Relaxed surfaces of Zr6Ru7Ga17 (Fm-3m)

Miller indices refer to the conventional cell with roughly a = 12.4 Å. A slab's termination, or an adsorbate's site, needn't be the most stable one. Unless it was free, the lattice is the bulk crystal's, which may come from another functional.

A (110) slab (51 Ga, 21 Ru and 18 Zr atoms), relaxed in r2SCAN with the first 30 atoms held:
90
Lattice="8.7496 0 0 0 12.3738 0 0 0 26.467" pbc="T T F"
Ru 0 0 11.875
Ga 4.375 0 11.875
Ga 1.657 1.921 11.875
Ga 7.092 1.921 11.875
Zr 4.375 2.735 11.875
Ga 2.197 4.647 11.875
Ga 6.553 4.647 11.875
Ru 0 6.187 11.875
Ru 4.375 6.187 11.875
Ga 2.197 7.727 11.875
Ga 6.553 7.727 11.875
Zr 4.375 9.639 11.875
Ga 1.657 10.452 11.875
Ga 7.092 10.452 11.875
Ga 0 4.265 13.532
Ga 0 8.108 13.532
Zr 2.441 0 13.809
Zr 6.309 0 13.809
Ga 0 1.54 14.072
Ru 2.187 3.093 14.062
Ru 6.562 3.093 14.062
Ga 4.375 4.647 14.053
Ga 4.375 7.727 14.053
Ru 2.187 9.28 14.062
Ru 6.562 9.28 14.062
Ga 0 10.834 14.072
Zr 1.934 6.187 14.316
Zr 6.816 6.187 14.316
Ga 4.375 1.921 14.592
Ga 4.375 10.452 14.592
Ga 0 6.187 7.246
Ga 2.643 4.357 7.284
Ga 6.107 4.357 7.284
Ga 2.643 8.017 7.284
Ga 6.107 8.017 7.284
Ga 2.184 1.51 7.384
Ga 6.565 1.51 7.384
Ga 2.184 10.864 7.384
Ga 6.565 10.864 7.384
Ru 4.375 0 7.68
Zr 0 3.335 7.657
Ru 4.375 6.187 7.685
Zr 0 9.039 7.657
Ru 0 0 7.759
Ga 4.375 2.033 9.052
Ga 4.375 10.341 9.052
Zr 1.98 6.187 9.423
Zr 6.77 6.187 9.423
Ru 2.183 3.142 9.709
Ru 6.566 3.142 9.709
Ga 4.375 4.612 9.693
Ga 4.375 7.762 9.693
Ru 2.183 9.232 9.709
Ru 6.566 9.232 9.709
Ga 0 1.544 9.775
Ga 0 10.829 9.775
Zr 2.474 0 9.875
Zr 6.276 0 9.875
Ga 0 4.328 10.201
Ga 0 8.046 10.201
Ga 2.276 1.626 16.215
Ga 6.474 1.626 16.215
Ga 2.737 4.25 16.214
Ga 6.012 4.25 16.214
Ru 4.375 6.187 16.186
Ga 2.737 8.124 16.214
Ga 6.012 8.124 16.214
Ga 2.276 10.748 16.215
Ga 6.474 10.748 16.215
Ru 0 0 16.29
Ru 4.375 0 16.29
Ga 0 6.187 16.3
Zr 0 3.353 16.51
Zr 0 9.021 16.51
Zr 2.114 6.187 18.104
Zr 6.635 6.187 18.104
Ga 4.375 1.776 18.167
Ga 4.375 10.597 18.167
Zr 1.744 0 18.308
Zr 7.006 0 18.308
Ru 2.103 3.19 18.383
Ru 6.646 3.19 18.383
Ru 2.103 9.184 18.383
Ru 6.646 9.184 18.383
Ga 4.375 4.415 18.461
Ga 4.375 7.959 18.461
Ga 0 4.56 19.138
Ga 0 7.814 19.138
Ga 0 1.983 19.215
Ga 0 10.391 19.215

A (111) slab (34 Ga, 14 Ru and 12 Zr atoms), relaxed in r2SCAN with the first 23 atoms held:
60
Lattice="8.7496 0 0 -4.3748 7.5774 0 0 0 28.1843" pbc="T T F"
Ga 2.178 1.257 11.762
Ga 6.572 1.257 11.762
Ga 4.375 5.062 11.762
Ga 0 5.052 12.407
Ru 0 0 12.651
Ru 4.375 0 12.651
Ru -2.187 3.789 12.651
Ru 2.187 3.789 12.651
Ga 4.375 2.526 12.895
Ga 0 2.515 13.54
Ga -2.197 6.32 13.54
Ga 2.197 6.32 13.54
Zr 2.441 1.409 14.644
Zr 6.309 1.409 14.644
Zr 4.375 4.759 14.644
Ga -1.657 4.095 15.114
Ga 1.657 4.095 15.114
Ga 0 6.965 15.114
Ga 0 0 15.319
Ru 0 2.526 16.223
Ga 4.375 2.526 16.223
Ru -2.187 6.314 16.223
Ru 2.187 6.314 16.223
Zr -2.008 3.892 7.716
Zr 2.008 3.892 7.716
Zr 0 7.37 7.716
Ga 0 1.916 7.836
Ga -2.715 6.619 7.836
Ga 2.715 6.619 7.836
Ga 4.375 2.526 8.156
Ru 2.188 1.263 9.006
Ru 6.561 1.263 9.006
Ga 0 5.052 9.041
Ru 4.375 5.051 9.006
Ga 0 0 9.882
Ga 4.375 0.667 10.25
Ga 2.765 3.455 10.25
Ga 5.984 3.455 10.25
Zr 0 2.823 10.653
Zr -1.93 6.166 10.653
Zr 1.93 6.166 10.653
Ga 0 5.052 17.022
Ga 1.644 0.949 17.354
Ga 7.106 0.949 17.354
Ga 4.375 5.679 17.354
Zr 4.375 0.283 17.756
Zr 2.432 3.647 17.756
Zr 6.317 3.647 17.756
Ga 0 2.479 19.038
Ga -2.228 6.338 19.038
Ga 2.228 6.338 19.038
Ru 0 5.052 19.552
Ga 4.375 2.526 19.701
Ru 2.209 1.275 19.76
Ru 6.541 1.275 19.76
Ru 4.375 5.027 19.76
Ga 0 0 20.201
Ga -2.037 3.876 20.54
Ga 2.037 3.876 20.54
Ga 0 7.403 20.54

A (100) slab (34 Ga, 14 Ru and 12 Zr atoms), relaxed in r2SCAN with the first 22 atoms held:
60
Lattice="8.7496 0 0 0 8.7496 0 0 0 26.9923" pbc="T T F"
Ru 0 0 11.765
Ru 4.375 0 11.765
Zr 2.441 2.441 11.765
Zr 6.309 2.441 11.765
Ru 0 4.375 11.765
Ga 4.375 4.375 11.765
Zr 2.441 6.309 11.765
Zr 6.309 6.309 11.765
Ga 2.178 0 13.305
Ga 6.572 0 13.305
Ga 0 2.178 13.305
Ga 0 6.572 13.305
Ga 4.375 1.657 13.687
Ga 1.657 4.375 13.687
Ga 7.092 4.375 13.687
Ga 4.375 7.092 13.687
Zr 4.375 4.375 14.501
Ru 2.187 2.187 14.859
Ru 6.562 2.187 14.859
Ru 2.187 6.562 14.859
Ru 6.562 6.562 14.859
Zr 0 0 15.217
Ga 2.899 0 7.694
Ga 5.851 0 7.694
Ga 0 2.899 7.694
Ga 0 5.851 7.694
Zr 0 0 8.516
Ru 2.078 2.078 8.794
Ru 6.671 2.078 8.794
Ru 2.078 6.671 8.794
Ru 6.671 6.671 8.794
Zr 4.375 4.375 9.099
Ga 4.375 1.658 9.757
Ga 1.658 4.375 9.757
Ga 7.092 4.375 9.757
Ga 4.375 7.092 9.757
Ga 2.193 0 10.355
Ga 6.557 0 10.355
Ga 0 2.193 10.355
Ga 0 6.557 10.355
Ga 2.668 0 16.111
Ga 6.081 0 16.111
Ga 0 2.668 16.111
Ga 0 6.081 16.111
Ga 4.375 2.045 16.351
Ga 2.045 4.375 16.351
Ga 6.705 4.375 16.351
Ga 4.375 6.705 16.351
Ru 4.375 4.375 17.298
Ru 4.375 0 18.049
Zr 1.93 1.93 17.951
Zr 6.82 1.93 17.951
Ru 0 4.375 18.049
Zr 1.93 6.82 17.951
Zr 6.82 6.82 17.951
Ga 0 0 18.061
Ga 4.375 2.402 19.203
Ga 2.402 4.375 19.203
Ga 6.347 4.375 19.203
Ga 4.375 6.347 19.203

A (331) slab (68 Ga, 28 Ru and 24 Zr atoms), relaxed in r2SCAN with the first 51 atoms held:
120
Lattice="8.7496 0 0 4.3748 19.0692 0 0 0 27.493" pbc="T T F"
Ga 4.375 8.025 11.489
Ga 6.553 17.57 11.477
Ga 10.946 17.57 11.477
Zr 1.934 6.466 11.587
Zr 6.816 6.466 11.587
Ga 8.75 8.516 11.908
Zr 4.375 15.71 11.915
Ga 7.092 14.918 12.102
Ga 10.407 14.918 12.102
Ga 4.375 5.027 12.196
Ga 4.375 2.25 12.296
Ru 2.187 3.513 12.543
Ru 6.562 3.513 12.543
Ga 4.375 13.047 12.543
Ru 8.75 13.047 12.543
Ga 8.75 4.775 12.79
Ga 8.75 1.999 12.89
Ga 7.092 11.177 12.984
Ga 10.407 11.177 12.984
Zr 4.375 10.385 13.17
Ga 8.75 17.579 13.177
Zr 2.441 0.56 13.499
Zr 6.309 0.56 13.499
Ga 2.197 8.524 13.609
Ga 6.553 8.524 13.609
Ga 4.375 18.07 13.597
Ru 4.375 7.026 13.962
Ru 8.75 7.026 13.962
Ru 6.562 16.56 13.962
Ru 10.937 16.56 13.962
Ga 2.197 5.527 14.316
Ga 6.553 5.527 14.316
Ga 8.75 15.05 14.328
Zr 6.309 13.491 14.425
Zr 11.19 13.491 14.425
Ga 4.375 15.541 14.747
Zr 4.375 3.666 14.754
Ga 1.657 2.874 14.941
Ga 7.092 2.874 14.941
Ga 8.75 12.052 15.034
Ga 8.75 9.276 15.135
Ga 4.375 1.004 15.382
Ru 8.75 1.004 15.382
Ru 6.562 10.538 15.382
Ru 10.937 10.538 15.382
Ga 4.375 11.801 15.629
Ga 4.375 9.024 15.729
Ga 6.032 18.203 15.822
Ga 11.467 18.203 15.822
Ga 8.75 5.536 16.016
Zr 8.75 17.411 16.009
Ga 8.749 3.639 7.37
Ga 4.375 3.845 7.945
Zr 2.085 5.453 8.013
Zr 6.664 5.453 8.012
Ga 8.75 1.043 8.26
Ru 2.094 2.538 8.422
Ru 6.655 2.538 8.422
Ga 4.375 1.386 8.614
Zr 6.675 18.606 8.982
Zr 10.825 18.606 8.983
Ga 2.723 7.955 9.14
Ga 6.026 7.955 9.14
Ga 4.375 16.992 9.176
Zr 8.749 8.714 9.257
Ga 4.375 14.27 9.383
Ga 8.75 16.749 9.508
Ga 8.75 6.052 9.621
Ru 4.375 6.069 9.692
Ru 6.493 15.598 9.78
Ru 11.007 15.597 9.78
Ga 8.75 14.208 9.989
Zr 8.75 3.346 10.234
Ga 2.783 4.121 10.222
Ga 5.967 4.121 10.222
Ga 4.375 10.554 10.232
Ga 8.75 11.068 10.737
Zr 6.348 12.62 10.708
Zr 11.152 12.62 10.707
Ga 2.181 1.541 10.828
Ga 6.568 1.542 10.828
Ru 6.567 9.583 11.023
Ru 10.932 9.584 11.024
Ru 8.749 19.045 10.989
Ru 8.749 0.008 11.265
Zr 1.948 7.582 16.334
Zr 6.802 7.583 16.334
Ga 4.376 5.988 16.47
Ga 6.565 15.487 16.618
Ga 10.936 15.488 16.618
Ru 8.752 14 16.696
Ru 4.376 14.056 16.723
Ru 2.196 4.541 16.781
Ru 6.555 4.541 16.782
Ga 8.749 3.005 17.013
Zr 2.45 1.475 17.216
Zr 6.3 1.475 17.215
Ga 6.532 12.628 17.292
Ga 10.97 12.628 17.293
Zr 8.751 10.772 17.449
Ga 4.375 3.563 17.665
Ru 4.376 7.99 18.029
Ga 2.668 9.868 17.984
Ga 6.084 9.869 17.984
Ga 4.376 18.992 17.957
Ga 4.377 16.204 18.1
Ru 6.578 17.621 18.166
Ru 10.924 17.62 18.167
Ga 8.75 15.863 18.408
Ga 8.751 8.081 18.49
Ga 8.751 18.723 18.638
Zr 8.752 5.199 18.737
Ga 2.634 6.327 18.853
Ga 6.119 6.326 18.852
Ru 8.753 2.112 19.334
Ga 2.256 3.554 19.359
Ga 6.499 3.553 19.358
Ru 4.378 1.943 19.55
Ga 2.08 0.742 19.882
Ga 6.678 0.742 19.881

A (210) slab (68 Ga, 28 Ru and 24 Zr atoms), relaxed in r2SCAN with the first 40 atoms held:
120
Lattice="12.3738 0 0 -6.1869 13.8343 0 0 0 26.0555" pbc="T T F"
Ga -4.265 10.208 11.145
Ga 4.265 10.208 11.145
Zr 6.187 12.291 11.276
Ga 4.647 3.468 11.644
Ga 7.727 3.468 11.644
Ga -1.54 10.379 11.656
Ga 1.54 10.379 11.656
Ga 1.921 2.956 11.815
Ga 10.452 2.956 11.815
Zr 0 7.98 12.179
Ru 0 1.383 12.339
Ru 6.187 1.383 12.339
Ru -3.093 8.301 12.339
Ru 3.093 8.301 12.339
Zr 6.187 8.621 12.499
Ga -4.265 13.645 12.863
Ga 4.265 13.645 12.863
Ga 4.647 6.222 13.022
Ga 7.727 6.222 13.022
Ga -1.54 13.134 13.034
Ga 1.54 13.134 13.034
Zr 0 4.311 13.402
Ga -1.921 6.393 13.534
Ga 1.921 6.393 13.534
Ru 3.093 4.15 13.722
Ru 9.28 4.15 13.722
Zr -3.452 11.067 13.722
Ru 0 11.067 13.722
Zr 3.452 11.067 13.722
Ga 6.187 11.067 13.722
Ga 4.265 1.908 13.911
Ga 8.108 1.908 13.911
Zr 6.187 3.99 14.043
Ga 1.54 2.078 14.423
Ga 10.834 2.078 14.423
Ga -1.54 9.001 14.411
Ga 1.54 9.001 14.411
Ga 4.265 8.489 14.582
Ga 8.108 8.489 14.582
Zr 6.187 13.514 14.946
Ga 1.376 1.686 7.785
Ga 10.998 1.686 7.785
Ga 0 13.552 8.025
Ga 4.19 8.859 8.073
Ga 8.184 8.859 8.073
Ga -1.776 4.551 8.215
Ga 1.776 4.551 8.215
Zr 6.187 6.804 8.378
Ru 3.176 6.58 8.475
Ru 9.197 6.58 8.475
Zr -2.795 13.692 8.453
Zr 2.795 13.692 8.453
Ga 4.591 4.466 8.642
Ga 7.782 4.466 8.642
Ru 6.187 13.526 8.633
Zr 0 6.839 8.664
Ga -4.612 11.484 8.745
Ga 4.612 11.484 8.745
Ga -1.792 11.136 8.858
Ga 1.792 11.136 8.858
Zr 6.187 2.233 9.339
Ru 3.043 2.652 9.478
Ru 9.33 2.652 9.478
Ru 6.187 9.481 9.536
Zr 0 3.075 9.846
Ru 0 9.595 9.776
Ga -2.041 8.225 9.971
Ga 2.041 8.225 9.971
Ga 1.556 0.682 10.394
Ga 10.818 0.682 10.394
Ga 4.611 7.557 10.451
Ga 7.763 7.557 10.451
Zr 0 12.567 10.626
Ga 4.315 0.869 10.778
Ga 8.059 0.869 10.778
Zr 2.734 5.517 10.849
Zr 9.64 5.517 10.849
Ga 0 5.542 10.994
Ru -3.009 12.447 10.964
Ru 3.009 12.447 10.964
Ru 6.187 5.546 11.086
Ru 3.083 0.02 15.108
Ru 9.29 0.02 15.108
Ru 6.187 6.931 15.132
Ru 0 7.01 15.225
Zr 6.187 0.4 15.252
Ga 4.242 5.42 15.569
Ga 8.132 5.42 15.569
Ga -1.638 4.962 15.688
Ga 1.638 4.962 15.688
Ga -1.545 11.863 15.651
Ga 1.545 11.863 15.651
Ru 0 3.048 16.132
Zr 6.187 9.794 16.154
Ga -4.192 11.949 16.426
Ga 4.192 11.949 16.426
Zr 3.497 2.9 16.465
Zr 8.877 2.9 16.465
Ru -3.051 9.742 16.465
Ru 3.051 9.742 16.465
Zr 0 9.69 16.648
Ga 6.187 2.689 16.883
Ga -1.902 7.562 17.008
Ga 1.902 7.562 17.008
Ga 1.538 0.992 17.137
Ga 10.835 0.992 17.137
Ga 4.452 7.643 17.257
Ga 7.922 7.643 17.257
Ru 6.187 12.879 17.434
Ga 4.376 0.36 17.454
Ga 7.997 0.36 17.454
Zr 6.187 5.362 17.489
Ru 0 12.455 17.649
Ru 3.057 5.423 17.753
Ru 9.317 5.423 17.753
Zr 0 5.68 17.762
Ga -1.998 11.149 18.219
Ga 1.998 11.149 18.219
Ga -1.474 3.438 18.363
Ga 1.474 3.438 18.363
